Relaxed crystal structures

Sc6Sb5Se (C2/m), relaxed in r2SCAN:
{"group": "C2/m", "cell": {"a": 7.132, "b": 12.329, "c": 7.123, "beta": 109.55}, "sites": [["Sc", "4i", 0.2562, 0, 0.7501], ["Sc", "8j", 0.2451, 0.3364, 0.7453], ["Sb", "2a", 0, 0, 0], ["Sb", "4g", 0, 0.3306, 0], ["Sb", "4h", 0, 0.166, 0.5], ["Se", "2d", 0, 0.5, 0.5]]}

DyScSb (P4/nmm), relaxed in r2SCAN:
{"group": "P4/nmm", "origin": 2, "cell": {"a": 4.329, "c": 8.169}, "sites": [["Dy", "2c", 0.25, 0.25, 0.3492], ["Sc", "2a", 0.75, 0.25, 0], ["Sb", "2c", 0.25, 0.25, 0.7342]]}

Sc5Sb3S (P63/mcm), relaxed in r2SCAN:
{"group": "P6_3/mcm", "cell": {"a": 8.469, "c": 6.169}, "sites": [["Sc", "4d", "1/3", "2/3", 0], ["Sc", "6g", 0.2489, 0, 0.25], ["Sb", "6g", 0.6017, 0, 0.25], ["S", "2b", 0, 0, 0]]}

Y3Sc2Sb3 (P63/mcm), relaxed in r2SCAN:
{"group": "P6_3/mcm", "cell": {"a": 8.8, "c": 6.115}, "sites": [["Y", "6g", 0.2481, 0, 0.25], ["Sc", "4d", "1/3", "2/3", 0], ["Sb", "6g", 0.6069, 0, 0.25]]}

Sc2SnSb (Cmcm), relaxed in r2SCAN:
{"group": "Cmcm", "cell": {"a": 4.239, "b": 22.563, "c": 4.126}, "sites": [["Sc", "4c", 0, 0.0606, 0.25], ["Sc", "4c", 0, 0.3155, 0.25], ["Sn", "4c", 0, 0.451, 0.25], ["Sb", "4c", 0, 0.1867, 0.25]]}

Sc2SnSb (R-3m), relaxed in r2SCAN:
{"group": "R-3m", "cell": {"a": 4.01, "c": 21.949}, "sites": [["Sc", "6c", 0, 0, 0.2463], ["Sn", "3a", 0, 0, 0], ["Sb", "3b", 0, 0, 0.5]]}

CaScSb (I4/mmm), relaxed in r2SCAN:
{"group": "I4/mmm", "cell": {"a": 4.525, "c": 16.215}, "sites": [["Ca", "4e", 0, 0, 0.1714], ["Sc", "4c", 0, 0.5, 0], ["Sb", "4e", 0, 0, 0.3712]]}

CaScSb (P4/nmm), relaxed in r2SCAN:
{"group": "P4/nmm", "origin": 2, "cell": {"a": 4.473, "c": 8.202}, "sites": [["Ca", "2c", 0.25, 0.25, 0.3452], ["Sc", "2a", 0.75, 0.25, 0], ["Sb", "2c", 0.25, 0.25, 0.7462]]}
